Relaxed structures from a DFT study of a free-standing (011) film of 8 cation layers cut from polar orthorhombic (Pca21) ZrO2; polar axis c, at +1.5% biaxial strain, with 1 × (OH⁻ added on the positive face and H⁺ added on the negative face) per 39 Å² cell

They can include metastable forms, forms that only their symmetry keeps from distorting, and reference structures, such as a clean host or a free molecule. Many lattices were held, and may come from another functional. Learned potentials proposed many of the starting structures, and made any amorphous part.

A film (2 H, 33 O and 16 Zr atoms), relaxed in r2SCAN+rVV10:
51
Lattice="5.3522 0 0 0 7.2826 0 0 0 29.7" pbc="T T F"
H 0.441 6.294 7.017
O 0.086 6.937 7.629
O 4.182 1.766 9.407
Zr 0.194 0.171 9.499
O 1.404 1.872 9.481
O 3.691 4.503 9.893
O 0.947 5.344 9.87
Zr 0.075 3.453 9.98
Zr 2.873 1.691 11
O 4.087 7.076 11.026
Zr 2.563 5.443 11.19
O 1.418 0.124 11.329
O 1.726 3.43 11.634
O 4.584 2.77 11.713
O 3.976 5.225 12.879
Zr 5.194 7.174 12.915
O 3.368 0.986 13.189
Zr 0.225 3.674 13.243
O 1.3 5.536 13.15
O 0.727 1.553 13.749
O 4.157 3.414 14.729
Zr 2.889 5.322 14.714
Zr 2.537 1.728 14.845
O 1.523 3.669 14.945
O 4.676 6.528 14.942
O 2.019 7.002 15.51
O 3.92 1.585 16.478
Zr 5.198 3.45 16.609
Zr 0.186 7.236 16.621
O 1.23 1.827 16.733
O 3.414 4.692 16.741
O 0.71 5.197 17.213
O 4.137 7.008 18.21
Zr 2.831 1.661 18.283
Zr 2.48 5.357 18.373
O 1.458 7.273 18.523
O 4.622 2.894 18.581
O 1.95 3.356 18.997
O 3.872 5.223 20.009
Zr 5.196 7.048 20.015
O 3.43 1.026 20.247
O 1.207 5.423 20.283
Zr 0.072 3.555 20.399
O 0.709 1.517 20.737
Zr 2.747 5.203 21.746
Zr 2.434 1.674 21.806
O 3.946 3.302 21.818
O 4.688 6.364 22.027
O 1.479 3.597 22.089
O 2.148 7.059 22.523
H 0.021 6.549 22.683

A film (2 H, 33 O and 16 Zr atoms), relaxed in r2SCAN+rVV10:
51
Lattice="5.3522 0 0 0 7.2826 0 0 0 29.8" pbc="T T F"
H 4.995 7.255 6.981
O 0.008 6.839 7.763
O 4.133 1.722 9.52
Zr 0.143 0.128 9.63
O 1.35 1.829 9.607
O 3.641 4.465 10.023
O 0.892 5.32 10.016
Zr 0.026 3.425 10.093
Zr 2.831 1.659 11.127
O 4.056 7.045 11.159
Zr 2.518 5.412 11.325
O 1.397 0.093 11.472
O 4.55 2.735 11.828
O 1.688 3.395 11.758
O 3.935 5.189 13.007
Zr 5.164 7.14 13.046
O 3.339 0.96 13.318
O 1.26 5.497 13.279
Zr 0.185 3.636 13.365
O 0.692 1.52 13.876
Zr 2.852 5.284 14.845
O 4.123 3.38 14.857
Zr 2.505 1.696 14.972
O 1.487 3.634 15.071
O 4.641 6.492 15.07
O 1.985 6.967 15.635
O 3.888 1.549 16.606
Zr 5.168 3.414 16.738
Zr 0.155 7.201 16.747
O 1.198 1.792 16.861
O 3.38 4.654 16.87
O 0.677 5.163 17.339
O 4.105 6.972 18.338
Zr 2.797 1.626 18.41
Zr 2.446 5.321 18.501
O 4.59 2.857 18.71
O 1.425 7.238 18.65
O 1.917 3.321 19.125
O 3.836 5.187 20.139
Zr 5.163 7.012 20.143
O 3.396 0.989 20.375
O 1.172 5.387 20.411
Zr 0.036 3.519 20.53
O 0.676 1.48 20.867
Zr 2.402 1.637 21.935
Zr 2.711 5.169 21.875
O 3.911 3.265 21.95
O 1.445 3.561 22.216
O 4.654 6.325 22.155
O 2.115 7.024 22.655
H 5.328 6.518 22.819

A film (2 H, 33 O and 16 Zr atoms), relaxed in r2SCAN+rVV10:
51
Lattice="5.3522 0 0 0 7.2826 0 0 0 29.7" pbc="T T F"
H 0.382 6.299 6.988
O 0.024 6.93 7.612
O 4.124 1.755 9.39
Zr 0.138 0.159 9.483
O 1.346 1.861 9.466
O 3.633 4.493 9.874
O 0.889 5.333 9.852
Zr 0.015 3.442 9.963
Zr 2.817 1.678 10.982
O 4.032 7.065 11.009
Zr 2.506 5.434 11.173
O 1.364 0.112 11.312
O 1.667 3.418 11.617
O 4.523 2.76 11.696
O 3.923 5.215 12.86
Zr 5.141 7.158 12.904
O 1.249 5.525 13.131
O 3.313 0.964 13.174
Zr 0.168 3.665 13.221
O 0.671 1.542 13.728
O 4.093 3.398 14.704
Zr 2.837 5.314 14.698
Zr 2.479 1.716 14.824
O 1.46 3.662 14.929
O 4.629 6.503 14.935
O 1.962 6.986 15.499
O 3.874 1.558 16.443
Zr 5.146 3.433 16.573
Zr 0.13 7.224 16.627
O 1.185 1.82 16.708
O 3.361 4.675 16.725
O 0.652 5.175 17.21
Zr 2.783 1.631 18.246
O 4.071 7.011 18.22
Zr 2.427 5.38 18.342
O 4.6 2.829 18.54
O 1.413 7.264 18.485
O 1.903 3.351 18.991
O 3.907 5.112 19.891
Zr 5.101 7.027 20.088
O 3.36 1.063 20.224
Zr 0.123 3.53 20.296
O 1.229 5.45 20.319
O 0.701 1.495 20.738
Zr 2.884 5.148 21.667
Zr 2.432 1.744 21.796
O 3.965 3.311 21.788
O 4.438 6.465 21.953
O 1.491 3.542 22.052
O 1.92 7.062 22.629
H 0.954 6.923 22.712
